Relaxed point defects in CdIn2GeP4 (I-42m)

Each is one defect in a periodic cell, named by the atoms that it adds and removes. Nearby atoms may have rearranged, and its site needn't be the most stable one. Unless it was free, the lattice is the bulk crystal's, which may come from another functional.

One interstitial P atom (Cd6Ge6In12P25, charge +2, atomic moments summing to 0.5 μB), loosely relaxed in r2SCAN:
49
Lattice="2.9182 -8.7547 -5.6581 2.9182 8.7547 -5.6581 8.7547 -2.9182 5.6581" pbc="T T T"
In 5.96 -2.899 -8.439
In 8.675 -0.02 -8.382
P 4.559 -1.365 -6.982
P 10.37 -1.317 -7.029
P 7.18 1.393 -6.954
P 4.425 4.388 -6.989
P 7.272 -4.477 -6.938
Ge 5.756 -5.704 -5.656
Cd 8.851 -2.894 -5.664
Ge 5.876 0.003 -5.623
Cd 2.953 2.851 -5.591
Ge 5.771 5.698 -5.631
P 13.089 -1.349 -4.35
P 10.419 -4.46 -4.348
P 4.415 -4.389 -4.321
P 7.261 -1.357 -4.322
P 10.359 1.366 -4.339
P 7.223 4.423 -4.278
P 4.526 7.189 -4.335
P 4.539 1.319 -4.244
P 6.94 -6.955 -4.121
In 8.895 -5.858 -2.889
In 5.937 -2.948 -2.88
In 11.812 -2.944 -2.855
In 8.911 -0.104 -2.885
In 2.874 -0.021 -2.906
In 2.931 -5.831 -2.837
In 5.874 2.847 -2.717
P 4.108 -1.803 -1.499
P 7.455 -4.313 -1.405
P 10.256 -1.605 -1.375
P 10.204 4.366 -1.44
P 10.154 -7.387 -1.325
P 1.635 1.562 -1.328
P 7.675 1.494 -1.247
Ge 8.847 -2.955 -0.153
Ge 8.805 -8.742 0.002
Cd 5.887 -5.827 -0.018
Cd 11.663 -5.756 -0.025
Cd 0.057 0.019 -0.008
Cd 4.665 0.001 -0.02
Ge 8.968 3.036 0.017
P 7.051 0.545 0.638
P 7.619 -1.503 1.245
P 10.07 -4.264 1.306
P 10.263 1.616 1.362
In 8.798 -5.866 2.825
In 5.841 -2.835 2.753
In 8.91 0.104 2.913

One interstitial P atom (Cd6Ge6In12P25, charge -2, atomic moments summing to 0.5 μB), loosely relaxed in r2SCAN:
49
Lattice="2.9182 -8.7547 -5.6581 2.9182 8.7547 -5.6581 8.7547 -2.9182 5.6581" pbc="T T T"
In 8.739 -0.047 -8.474
In 5.863 2.874 -8.486
In 6.03 -3.101 -8.284
P 4.452 4.448 -7.061
P 10.308 -1.41 -7.001
P 7.168 1.297 -6.982
P 4.594 -1.472 -6.94
P 7.324 -4.594 -6.786
Ge 11.677 -0.059 -5.682
Ge 5.802 5.802 -5.674
Ge 5.853 -5.914 -5.555
Ge 5.829 -0.045 -5.607
Cd 8.662 2.848 -5.564
Cd 9.091 -3.132 -5.521
P 7.193 -1.432 -4.383
P 13.17 -1.375 -4.442
P 4.348 1.329 -4.442
P 4.479 -4.498 -4.3
P 10.308 1.247 -4.326
P 7.099 4.463 -4.293
P 4.443 7.104 -4.282
P 7.22 -7.178 -4.174
P 11.673 -5.829 -4.07
In 12.257 -3.417 -3.3
P 9.84 -3.176 -3.022
In 8.957 -5.658 -2.859
In 2.921 -0.051 -2.857
In 8.612 0.02 -2.864
In 5.66 2.851 -2.913
In 5.88 -2.961 -2.795
P 10.082 4.241 -1.564
P 7.264 1.59 -1.483
P 9.859 -1.649 -1.429
P 10.094 -7.435 -1.345
P 4.274 -1.589 -1.342
P 1.634 1.428 -1.252
P 7.278 -4.375 -1.218
Ge 8.076 3.579 -0.484
Cd 11.56 -0.077 -0.205
Cd 11.661 5.647 -0.115
Cd 11.643 -5.868 -0.031
Cd 5.773 0.099 -0.02
Ge 8.578 -2.922 0.062
P 10.081 -4.266 1.296
P 7.365 -1.434 1.351
P 10.302 1.387 1.556
In 8.76 -5.888 2.716
In 5.841 -2.867 2.728
In 8.834 -0.104 2.983

One interstitial Cd atom (Cd7Ge6In12P24, charge +2), relaxed in r2SCAN:
49
Lattice="2.9182 -8.7547 -5.6581 2.9182 8.7547 -5.6581 8.7547 -2.9182 5.6581" pbc="T T T"
In 5.946 -2.873 -8.416
P 7.224 -4.493 -6.975
P 4.469 -1.376 -7.005
P 10.288 -1.309 -6.988
P 7.166 1.362 -7.008
P 4.486 4.505 -7.011
Cd 8.743 -2.878 -5.67
Ge 5.813 0.006 -5.691
Cd 3.008 2.921 -5.681
Cd 8.729 2.895 -5.678
Cd 2.936 -8.724 -5.644
Ge 5.869 -5.837 -5.631
Cd 2.951 -2.948 -5.647
Ge 5.834 5.843 -5.646
P 7.124 -1.379 -4.357
P 7.213 -7.186 -4.294
P 4.506 -4.491 -4.319
P 10.285 -4.411 -4.312
P 13.057 -1.309 -4.334
P 4.45 1.312 -4.325
P 10.339 1.39 -4.341
P 7.185 4.465 -4.332
P 4.492 7.211 -4.324
In 8.744 -0.012 -3.039
In 11.787 -2.935 -2.907
In 5.742 2.941 -2.91
In 5.822 -8.723 -2.829
In 2.93 -5.807 -2.828
In 8.778 -5.832 -2.84
In 5.839 -2.943 -2.821
In 2.915 -0.038 -2.826
In 11.656 2.924 -2.803
In 8.632 5.819 -2.764
P 7.375 -4.332 -1.36
P 10.086 -1.662 -1.416
P 4.274 -1.595 -1.355
P 7.418 1.648 -1.413
P 10.134 4.348 -1.35
P 10.097 -7.368 -1.315
P 1.63 1.534 -1.308
Ge 8.756 -8.738 0.002
Ge 8.759 -3.075 0.006
Cd 5.739 -0.01 -0.009
Cd 8.762 -0.003 0.001
Ge 8.75 3.07 0
P 10.142 -4.341 1.358
P 7.424 -1.663 1.408
P 10.092 1.667 1.409
In 8.77 -0.012 3.033

One interstitial Ge atom (Cd6Ge7In12P24, charge +4), relaxed in r2SCAN:
49
Lattice="2.9182 -8.7547 -5.6581 2.9182 8.7547 -5.6581 8.7547 -2.9182 5.6581" pbc="T T T"
Cd 5.818 0.05 -11.279
In 8.679 0.046 -8.482
In 5.95 -2.894 -8.401
P 7.239 -4.521 -6.975
P 4.429 -1.383 -7.011
P 10.264 -1.263 -6.995
P 7.134 1.376 -6.998
P 4.483 4.531 -7.025
Cd 8.741 -2.862 -5.693
Ge 5.809 -0.013 -5.702
Cd 3.122 2.912 -5.672
Cd 8.719 2.895 -5.699
Ge 5.867 -5.832 -5.606
Cd 2.95 -2.944 -5.61
Ge 5.814 5.829 -5.623
P 7.113 -1.388 -4.361
P 4.513 -4.476 -4.309
P 10.253 -4.361 -4.279
P 13.04 -1.262 -4.327
P 4.457 1.258 -4.289
P 10.334 1.424 -4.342
P 7.206 4.463 -4.32
P 4.451 7.202 -4.331
P 7.186 -7.159 -4.24
In 8.728 0.014 -3.111
In 11.807 -2.887 -2.915
In 5.736 2.918 -2.923
In 2.935 -5.782 -2.827
In 8.776 -5.812 -2.816
In 5.848 -2.946 -2.809
In 2.887 -0.06 -2.789
In 11.628 2.941 -2.788
In 8.588 5.875 -2.752
P 10.118 4.397 -1.367
P 10.081 -7.338 -1.289
P 7.374 -4.315 -1.342
P 4.258 -1.629 -1.347
P 9.977 -1.517 -1.291
P 1.636 1.534 -1.275
P 7.504 1.566 -1.285
Ge 8.734 -8.712 0.005
Ge 8.757 -3.089 0.032
Cd 5.605 -0.02 0.038
Ge 8.733 0.02 0.009
Ge 8.737 3.152 0.016
P 7.519 -1.535 1.345
P 9.983 1.582 1.311
P 10.132 -4.343 1.377
In 8.771 0.013 3.132

One interstitial In atom (Cd6Ge6In13P24, charge +3), loosely relaxed in r2SCAN:
49
Lattice="2.9182 -8.7547 -5.6581 2.9182 8.7547 -5.6581 8.7547 -2.9182 5.6581" pbc="T T T"
In 5.967 -2.88 -8.406
P 7.24 -4.507 -6.977
P 4.461 -1.387 -7.015
P 10.278 -1.286 -6.99
P 7.151 1.365 -7.011
P 4.49 4.521 -7.02
Cd 8.745 -2.868 -5.682
Ge 5.81 -0.004 -5.705
Cd 3.076 2.912 -5.691
Cd 8.721 2.883 -5.686
Cd 2.935 -8.712 -5.634
Ge 5.877 -5.835 -5.625
Cd 2.964 -2.957 -5.641
Ge 5.828 5.84 -5.634
P 7.11 -1.392 -4.369
P 7.21 -7.173 -4.277
P 4.515 -4.491 -4.319
P 10.277 -4.383 -4.303
P 13.06 -1.29 -4.337
P 4.45 1.283 -4.318
P 10.345 1.404 -4.347
P 7.19 4.457 -4.332
P 4.484 7.211 -4.323
In 8.739 -0.014 -3.11
In 11.816 -2.922 -2.92
In 5.732 2.928 -2.927
In 5.805 -8.711 -2.83
In 2.933 -5.794 -2.83
In 8.789 -5.828 -2.838
In 5.846 -2.954 -2.819
In 2.911 -0.061 -2.82
In 11.644 2.933 -2.798
In 8.596 5.834 -2.754
P 7.369 -4.348 -1.361
P 4.271 -1.62 -1.357
P 10.05 -1.647 -1.405
P 7.454 1.632 -1.39
P 10.135 4.38 -1.36
P 10.095 -7.357 -1.305
P 1.654 1.521 -1.295
Ge 8.754 -8.729 0
Ge 8.763 -3.12 0.005
Cd 5.671 -0.015 -0.002
In 8.764 -0.005 0.001
Ge 8.749 3.121 0
P 10.149 -4.36 1.359
P 7.466 -1.652 1.398
P 10.054 1.657 1.391
In 8.775 -0.02 3.105

One interstitial In atom (Cd6Ge6In13P24, charge +1), relaxed in r2SCAN:
49
Lattice="2.9182 -8.7547 -5.6581 2.9182 8.7547 -5.6581 8.7547 -2.9182 5.6581" pbc="T T T"
In 5.831 -2.899 -8.523
In 8.621 0.025 -8.474
P 7.155 -4.46 -7.041
P 4.5 -1.347 -7.021
P 7.174 1.396 -6.954
P 4.484 4.482 -6.968
P 10.258 -1.411 -6.871
Ge 5.744 -5.736 -5.696
Cd 8.641 -2.992 -5.57
Cd 3.008 -2.841 -5.587
Ge 5.82 0.006 -5.647
Ge 11.685 0.009 -5.53
P 7.115 -7.116 -4.405
P 10.347 -4.475 -4.34
P 4.454 -4.442 -4.297
P 13.077 -1.354 -4.282
P 7.163 -1.34 -4.296
P 4.463 1.352 -4.32
P 10.31 1.37 -4.265
P 7.174 4.463 -4.327
P 4.47 7.201 -4.344
In 8.731 -8.775 -3.031
In 8.749 -5.737 -2.853
In 2.921 -5.799 -2.801
In 5.844 -2.923 -2.815
In 11.701 -2.919 -2.843
In 2.91 0.002 -2.841
In 8.762 -0.031 -2.823
In 5.801 2.922 -2.842
In 11.704 2.907 -2.804
In 8.764 5.705 -2.82
P 4.245 -1.589 -1.377
P 10.14 -1.591 -1.37
P 1.56 1.563 -1.354
P 7.419 1.591 -1.4
P 7.41 -4.278 -1.332
P 10.15 4.255 -1.314
P 10.168 -7.36 -1.248
Cd 5.811 0.026 -0.239
Cd 11.679 -11.645 -0.016
Cd 5.862 -5.833 0.012
Ge 8.859 -2.996 -0.025
Ge 2.925 -2.907 0.012
Cd 11.671 -0.02 -0.021
Ge 8.753 2.907 -0.013
P 7.447 -1.635 1.247
P 10.144 -4.318 1.35
P 10.124 1.571 1.304
In 8.86 -0.02 2.789

One interstitial In atom (Cd6Ge6In13P24, charge +2, atomic moments summing to 0.6 μB), relaxed in r2SCAN:
49
Lattice="2.9182 -8.7547 -5.6581 2.9182 8.7547 -5.6581 8.7547 -2.9182 5.6581" pbc="T T T"
In 5.832 -2.907 -8.515
In 8.572 0.029 -8.465
P 7.168 -4.485 -7.05
P 4.504 -1.343 -7.031
P 4.491 4.488 -6.976
P 10.305 -1.373 -6.934
P 7.166 1.407 -6.943
Ge 5.776 -5.77 -5.71
Ge 5.819 0.008 -5.653
Cd 2.929 2.908 -5.68
Cd 8.648 -2.99 -5.614
Cd 14.581 -2.904 -5.643
Cd 3.003 -2.833 -5.613
Cd 8.777 2.915 -5.636
Ge 11.685 0.015 -5.514
P 10.351 -4.444 -4.353
P 7.133 -7.126 -4.32
P 4.459 -4.468 -4.328
P 7.188 -1.339 -4.328
P 13.071 -1.35 -4.273
P 4.459 1.344 -4.327
P 10.308 1.376 -4.263
P 7.172 4.457 -4.328
P 4.472 7.187 -4.339
In 8.742 -8.763 -3.023
In 5.835 -2.909 -2.86
In 2.913 -0.013 -2.862
In 5.807 2.902 -2.855
In 2.924 -5.798 -2.801
In 8.742 -5.657 -2.846
In 11.693 -2.906 -2.825
In 8.755 -0.023 -2.828
In 11.702 2.908 -2.799
In 8.776 5.647 -2.813
P 4.249 -1.59 -1.384
P 10.126 -1.569 -1.358
P 7.414 1.587 -1.39
P 10.128 -7.379 -1.3
P 7.363 -4.246 -1.325
P 1.58 1.516 -1.323
P 10.155 4.236 -1.289
Cd 5.814 0.015 -0.243
Ge 8.824 -2.966 -0.044
Ge 2.93 -2.91 0.008
Ge 8.748 2.897 0.001
P 10.11 -4.305 1.332
P 7.443 -1.624 1.335
P 10.13 1.567 1.312
In 8.922 -0.03 2.819

P in place of one Cd atom (Cd5Ge6In12P25, charge +3), relaxed in r2SCAN:
48
Lattice="2.9182 -8.7547 -5.6581 2.9182 8.7547 -5.6581 8.7547 -2.9182 5.6581" pbc="T T T"
In 5.901 2.877 -8.455
In 5.751 -2.903 -8.445
P 7.088 -4.559 -7.023
P 10.25 -1.404 -7.039
P 4.479 4.457 -7.017
P 4.461 -1.367 -6.94
P 7.174 1.351 -6.904
Cd 8.671 -2.966 -5.667
Cd 2.935 2.905 -5.651
Ge 5.775 -5.87 -5.565
Ge 5.799 -0.017 -5.584
Cd 8.763 2.936 -5.631
P 13.189 -1.548 -4.442
P 4.289 7.361 -4.434
P 7.202 -7.212 -4.332
P 4.449 -4.481 -4.285
P 10.293 -4.471 -4.319
P 7.186 -1.368 -4.295
P 10.399 1.29 -4.313
P 4.453 1.368 -4.26
P 7.127 4.565 -4.288
In 8.781 -0.018 -2.85
In 5.798 -8.67 -2.81
In 8.732 -5.836 -2.826
In 11.683 -2.999 -2.811
In 5.85 -2.932 -2.81
In 2.895 -0.072 -2.842
In 5.831 2.932 -2.812
P 10.112 -7.415 -1.377
P 10.165 -1.546 -1.378
P 7.538 1.681 -1.401
P 7.4 -4.285 -1.332
P 4.312 -1.518 -1.35
P 1.379 1.375 -1.226
P 10.291 4.436 -1.228
Ge 8.757 -8.795 -0.108
Ge 2.919 -2.87 -0.092
Ge 8.796 -2.915 -0.056
Cd 5.912 0.092 -0.067
Cd 11.653 -5.877 -0.003
P 11.664 5.828 -0.006
Ge 8.797 2.944 0.111
P 7.422 -1.547 1.243
P 10.12 -4.275 1.289
P 10.137 1.523 1.378
In 8.844 -5.83 2.797
In 5.87 -2.825 2.777
In 8.685 -0.041 2.808

P in place of one Cd atom (Cd5Ge6In12P25, charge +1), loosely relaxed in r2SCAN:
48
Lattice="2.9182 -8.7547 -5.6581 2.9182 8.7547 -5.6581 8.7547 -2.9182 5.6581" pbc="T T T"
P 5.818 0.009 -11.078
In 8.659 -0.034 -8.579
In 5.788 2.854 -8.581
In 5.879 -2.889 -8.532
P 4.492 -1.34 -7.055
P 7.103 -4.567 -7.027
P 10.235 -1.322 -7.046
P 7.156 1.353 -7.036
P 4.53 4.409 -7.001
Cd 8.698 -2.941 -5.707
Ge 5.805 0.01 -5.657
Ge 5.75 -5.894 -5.606
Cd 2.93 2.911 -5.621
P 12.981 -1.348 -4.57
P 4.489 7.133 -4.555
P 7.17 -7.21 -4.331
P 4.444 -4.477 -4.328
P 10.307 -4.443 -4.334
P 7.2 -1.335 -4.343
P 10.281 1.46 -4.251
P 4.454 1.336 -4.244
P 7.293 4.424 -4.229
In 8.734 -5.813 -2.875
In 5.865 -2.919 -2.873
In 11.702 -2.881 -2.89
In 2.886 -0.097 -2.772
In 8.753 0.011 -2.825
In 5.854 2.89 -2.79
P 10.05 -7.364 -1.371
P 7.403 -4.27 -1.371
P 10.148 -1.543 -1.365
P 4.341 -1.601 -1.34
P 7.502 1.637 -1.31
P 1.336 1.337 -1.183
P 10.343 4.482 -1.137
Cd 11.685 -5.837 -0.077
Ge 8.62 -8.641 -0.029
Cd 5.831 -5.841 -0.039
Ge 3.057 -3.036 -0.002
Ge 8.786 -2.925 -0.035
Cd 5.869 0.035 -0.015
Ge 8.825 2.959 0.119
P 10.138 -4.291 1.301
P 7.415 -1.571 1.299
P 10.118 1.521 1.429
In 8.858 -5.79 2.897
In 5.9 -2.846 2.891
In 8.663 -0.051 2.887

P in place of one In atom (Cd6Ge6In11P25, charge +2), loosely relaxed in r2SCAN:
48
Lattice="2.9182 -8.7547 -5.6581 2.9182 8.7547 -5.6581 8.7547 -2.9182 5.6581" pbc="T T T"
Cd 5.897 -0.014 -11.259
In 5.843 -2.955 -8.468
P 5.834 2.912 -8.494
P 7.037 1.503 -7.192
P 4.626 4.294 -7.179
P 4.473 -1.404 -6.966
P 10.36 -1.358 -6.951
P 7.123 -4.488 -6.896
Cd 8.754 -2.913 -5.65
Ge 5.743 0.055 -5.675
Ge 5.779 -5.926 -5.607
P 7.144 -1.321 -4.381
P 10.26 1.362 -4.373
P 7.233 -7.184 -4.311
P 10.381 -4.433 -4.334
P 4.439 1.389 -4.293
P 7.203 4.429 -4.271
P 4.515 7.104 -4.322
P 4.299 -4.631 -4.15
P 13.198 -1.223 -4.143
In 5.893 -8.772 -2.884
In 8.707 0.002 -2.851
In 8.798 -5.785 -2.849
In 5.799 -2.884 -2.815
In 11.696 -2.928 -2.75
In 2.889 -0.007 -2.83
In 5.786 2.92 -2.756
P 10.145 -7.384 -1.383
P 7.4 -4.249 -1.389
P 10.083 -1.552 -1.375
P 4.269 -1.539 -1.333
P 1.528 1.538 -1.342
P 7.41 1.583 -1.339
P 10.174 4.273 -1.305
Cd 5.809 -5.787 -0.075
Ge 8.807 -8.678 0.014
Cd 11.616 -5.856 0.033
Ge 3.008 -2.985 -0.017
Ge 8.737 -2.902 -0.013
Cd 5.865 0.009 -0.009
Cd 11.669 -0.037 -0.05
Ge 8.786 2.922 0.004
P 10.093 -4.263 1.33
P 7.396 -1.559 1.335
P 10.158 1.553 1.307
In 8.736 -5.855 2.765
In 5.873 -2.93 2.839
In 8.781 -0.004 2.792

P in place of one In atom (Cd6Ge6In11P25, charge +1, atomic moments summing to 0.5 μB), loosely relaxed in r2SCAN:
48
Lattice="2.9182 -8.7547 -5.6581 2.9182 8.7547 -5.6581 8.7547 -2.9182 5.6581" pbc="T T T"
In 5.842 -2.943 -8.475
P 4.562 4.379 -7.171
P 7.083 1.384 -7.122
P 4.483 -1.395 -6.972
P 10.359 -1.37 -6.961
P 7.15 -4.489 -6.934
Ge 5.819 -0.003 -5.656
Cd 2.947 2.89 -5.714
Cd 2.961 -8.731 -5.594
Ge 5.784 -5.885 -5.622
Cd 8.761 -2.922 -5.648
P 10.27 1.36 -4.35
P 7.201 -7.185 -4.306
P 10.383 -4.437 -4.314
P 7.159 -1.385 -4.321
P 4.477 1.362 -4.315
P 7.191 4.447 -4.307
P 4.499 7.136 -4.321
P 4.326 -4.573 -4.228
P 13.182 -1.186 -4.164
In 8.782 -5.795 -2.851
In 5.868 -8.779 -2.835
P 2.923 -5.804 -2.829
In 5.791 -2.941 -2.805
In 11.731 -2.895 -2.771
In 2.908 -0.002 -2.842
In 8.72 -0.012 -2.841
In 5.805 2.919 -2.789
P 10.127 -7.39 -1.38
P 7.391 -4.282 -1.356
P 10.098 -1.56 -1.362
P 1.543 1.547 -1.352
P 4.268 -1.55 -1.342
P 7.412 1.582 -1.341
P 10.15 4.302 -1.304
Cd 5.784 -5.849 -0.071
Ge 8.792 -8.697 0.017
Cd 11.618 -5.84 0.007
Ge 2.957 -2.963 -0.032
Ge 8.737 -2.909 -0.013
Cd 5.843 0.017 -0.01
Ge 8.784 2.927 0.007
P 10.09 -4.261 1.334
P 7.392 -1.556 1.327
P 10.156 1.548 1.307
In 8.722 -5.831 2.789
In 5.855 -2.927 2.825
In 8.774 -0.002 2.797

Cd in place of one P atom (Cd7Ge6In12P23, charge +1), loosely relaxed in r2SCAN:
48
Lattice="2.9182 -8.7547 -5.6581 2.9182 8.7547 -5.6581 8.7547 -2.9182 5.6581" pbc="T T T"
In 5.801 -2.846 -8.445
P 7.196 -4.425 -7.04
P 10.206 -1.314 -7.031
P 4.493 4.393 -7.003
P 4.462 -1.31 -6.93
Cd 7.186 1.404 -6.91
Ge 5.846 -5.775 -5.731
Ge 5.802 5.809 -5.658
Cd 8.686 -2.887 -5.62
Cd 14.541 -2.91 -5.632
Cd 2.92 2.909 -5.571
Ge 5.738 -0.014 -5.414
P 7.297 -7.086 -4.464
P 4.533 -4.353 -4.434
P 10.334 -4.406 -4.322
P 12.971 -1.338 -4.315
P 10.261 1.269 -4.304
P 7.121 4.421 -4.313
P 4.47 7.203 -4.317
P 7.134 -1.424 -4.187
P 4.326 1.303 -4.139
In 5.986 -8.664 -3.075
In 2.915 -5.655 -3.105
In 8.791 -5.791 -2.865
In 11.666 -2.891 -2.757
In 8.707 -0.061 -2.769
In 5.778 2.862 -2.786
In 11.625 2.858 -2.809
In 8.696 5.821 -2.82
In 5.797 -2.95 -2.736
In 2.79 -0.036 -2.7
P 10.072 -7.388 -1.363
P 7.464 -4.244 -1.344
P 4.232 -1.585 -1.292
P 10.117 -1.539 -1.268
P 1.487 1.605 -1.285
P 7.414 1.581 -1.334
P 10.095 4.274 -1.337
Ge 8.713 -8.753 -0.055
Cd 11.585 -5.78 -0.053
Cd 5.882 -0.035 -0.056
Ge 8.745 2.943 0.028
Ge 8.765 -2.898 0.057
Cd 6.107 -5.592 0.241
P 10.063 -4.305 1.397
P 7.367 -1.57 1.372
P 10.111 1.604 1.366
In 8.737 0.024 2.824

Cd in place of one P atom (Cd7Ge6In12P23, charge +3), relaxed in r2SCAN:
48
Lattice="2.9182 -8.7547 -5.6581 2.9182 8.7547 -5.6581 8.7547 -2.9182 5.6581" pbc="T T T"
In 5.856 -2.94 -8.49
P 7.214 -4.482 -7.032
P 4.47 -1.377 -7.009
P 10.265 -1.393 -6.996
P 4.471 4.441 -6.999
Cd 7.188 1.362 -6.912
Ge 5.852 -5.833 -5.726
Cd 8.728 -2.967 -5.648
Ge 5.575 -0.25 -5.365
P 7.255 -7.118 -4.38
P 4.551 -4.427 -4.385
P 13.006 -1.384 -4.353
P 4.47 7.182 -4.355
P 10.349 -4.451 -4.32
P 7.21 -1.387 -4.265
P 10.287 1.293 -4.334
P 4.421 1.357 -4.252
P 7.156 4.44 -4.344
In 6.098 -8.882 -3.1
In 2.791 -5.606 -3.101
In 8.815 -5.814 -2.852
In 5.808 -2.93 -2.768
In 11.646 -2.892 -2.798
In 2.828 -0.037 -2.776
In 8.743 0.007 -2.769
In 5.857 2.88 -2.793
In 11.644 2.895 -2.844
In 8.752 5.798 -2.843
P 10.086 -7.425 -1.377
P 7.483 -4.219 -1.4
P 4.268 -1.545 -1.332
P 10.123 -1.542 -1.314
P 1.532 1.582 -1.345
P 7.418 1.577 -1.314
P 10.118 4.265 -1.348
Ge 8.733 -8.765 -0.052
Cd 11.596 -5.868 -0.016
Ge 2.926 -2.936 -0.04
Ge 8.774 -2.885 0.023
Cd 5.879 -0.014 -0.023
Cd 11.644 0.008 0.024
Ge 8.776 2.935 0.019
Cd 6.127 -5.572 0.201
P 10.097 -4.295 1.334
P 7.383 -1.572 1.348
P 10.115 1.575 1.352
In 8.747 0.003 2.802
Cd 8.751 -2.918 5.621

Cd in place of one P atom (Cd7Ge6In12P23, charge -1, atomic moments summing to 1 μB), relaxed in r2SCAN:
48
Lattice="2.9182 -8.7547 -5.6581 2.9182 8.7547 -5.6581 8.7547 -2.9182 5.6581" pbc="T T T"
In 5.811 -2.836 -8.457
P 7.185 -4.443 -7.037
P 10.259 -1.351 -7.038
P 4.463 4.47 -7.007
P 4.413 -1.356 -6.941
Cd 7.212 1.441 -6.889
Ge 5.834 -5.779 -5.692
Ge 11.614 -0.014 -5.691
Cd 8.697 -2.877 -5.644
Cd 14.553 -2.906 -5.589
Cd 2.951 2.926 -5.605
Ge 5.793 5.81 -5.632
Ge 5.751 -0.029 -5.497
P 7.265 -7.127 -4.438
P 4.485 -4.376 -4.414
P 10.326 -4.418 -4.318
P 12.993 -1.301 -4.319
P 10.292 1.322 -4.287
P 7.164 4.455 -4.29
P 4.494 7.216 -4.3
P 7.119 -1.43 -4.202
P 4.348 1.294 -4.173
In 2.945 -5.73 -2.953
In 5.907 -8.646 -2.935
In 8.757 -5.799 -2.87
In 11.699 -2.873 -2.794
In 8.72 -0.041 -2.818
In 5.793 2.881 -2.818
In 11.627 2.896 -2.793
In 8.721 5.833 -2.814
In 5.797 -2.979 -2.749
In 2.814 -0.03 -2.71
P 10.046 -7.401 -1.371
P 7.465 -4.247 -1.32
P 4.24 -1.596 -1.294
P 10.135 -1.52 -1.302
P 1.494 1.598 -1.287
P 7.414 1.577 -1.35
P 10.098 4.29 -1.318
Cd 11.565 -5.816 -0.055
Cd 5.864 -0.023 -0.052
Ge 8.784 -2.884 0.026
Ge 8.741 2.943 0.02
Cd 6.008 -5.684 0.122
P 10.069 -4.288 1.387
P 7.384 -1.562 1.355
P 10.111 1.598 1.36
In 8.736 0.025 2.831

Cd in place of one P atom (Cd7Ge6In12P23, charge -3), loosely relaxed in r2SCAN:
48
Lattice="2.9182 -8.7547 -5.6581 2.9182 8.7547 -5.6581 8.7547 -2.9182 5.6581" pbc="T T T"
Cd 5.841 0.015 -11.17
In 5.853 -2.827 -8.48
P 7.195 -4.478 -7.055
P 10.326 -1.418 -7.093
P 4.4 -1.402 -6.959
P 4.418 4.543 -7.031
Cd 7.19 1.408 -6.945
Ge 5.836 -5.811 -5.691
Cd 8.733 -2.891 -5.699
Ge 11.6 -0.054 -5.706
Ge 5.785 -0.057 -5.558
Cd 3.001 2.929 -5.643
Ge 5.795 5.777 -5.622
P 7.275 -7.175 -4.457
P 4.468 -4.423 -4.42
P 10.35 -4.438 -4.33
P 13.034 -1.256 -4.326
P 10.299 1.353 -4.319
P 7.229 4.418 -4.313
P 4.564 7.227 -4.279
P 7.136 -1.468 -4.228
P 4.376 1.266 -4.205
In 8.749 -5.82 -2.901
In 8.748 -0.039 -2.877
In 5.828 2.87 -2.856
In 5.913 -8.647 -2.831
In 2.929 -5.746 -2.831
In 5.808 -3.028 -2.779
In 11.762 -2.865 -2.839
In 11.597 2.92 -2.806
In 8.77 5.795 -2.843
In 2.839 -0.062 -2.741
P 10.037 -7.434 -1.411
P 10.182 -1.506 -1.355
P 7.438 1.555 -1.37
P 7.476 -4.278 -1.326
P 4.259 -1.632 -1.314
P 1.505 1.561 -1.31
P 10.125 4.311 -1.284
Cd 11.566 -5.88 -0.083
Cd 5.875 -0.049 -0.082
Cd 5.95 -5.771 -0.005
Ge 8.831 -2.892 -0.038
Ge 8.767 2.931 0
P 7.418 -1.589 1.309
P 10.134 1.583 1.348
P 10.082 -4.313 1.35
In 8.751 0 2.81

Cd in place of one P atom (Cd7Ge6In12P23, charge +2, atomic moments summing to 0.5 μB), relaxed in r2SCAN:
48
Lattice="2.9182 -8.7547 -5.6581 2.9182 8.7547 -5.6581 8.7547 -2.9182 5.6581" pbc="T T T"
In 5.832 -2.906 -8.475
P 7.213 -4.465 -7.043
P 4.466 -1.365 -6.979
P 10.249 -1.371 -7.016
P 4.484 4.416 -7.007
Cd 7.202 1.38 -6.932
Ge 5.854 -5.816 -5.737
Cd 8.715 -2.942 -5.636
Cd 2.914 2.906 -5.612
Ge 5.684 -0.133 -5.431
P 7.283 -7.111 -4.427
P 4.551 -4.4 -4.415
P 10.35 -4.442 -4.328
P 12.999 -1.37 -4.339
P 10.28 1.276 -4.331
P 7.144 4.421 -4.341
P 4.475 7.183 -4.341
P 7.182 -1.418 -4.235
P 4.385 1.32 -4.211
In 6.061 -8.798 -3.092
In 2.855 -5.63 -3.104
In 8.813 -5.813 -2.863
In 5.812 -2.941 -2.764
In 11.666 -2.904 -2.786
In 2.826 -0.043 -2.757
In 8.732 -0.038 -2.783
In 5.822 2.861 -2.803
In 11.64 2.874 -2.838
In 8.734 5.797 -2.846
P 10.088 -7.421 -1.377
P 7.483 -4.236 -1.383
P 4.258 -1.571 -1.323
P 10.13 -1.549 -1.303
P 1.52 1.579 -1.327
P 7.423 1.57 -1.337
P 10.113 4.261 -1.349
Ge 8.732 -8.77 -0.059
Cd 11.598 -5.837 -0.04
Ge 2.914 -2.945 -0.029
Ge 8.779 -2.897 0.03
Cd 5.888 -0.031 -0.049
Ge 8.768 2.926 0.014
Cd 11.655 5.832 -0.014
Cd 6.122 -5.589 0.201
P 10.122 1.577 1.347
P 10.088 -4.306 1.355
P 7.384 -1.578 1.351
In 8.753 0.002 2.804
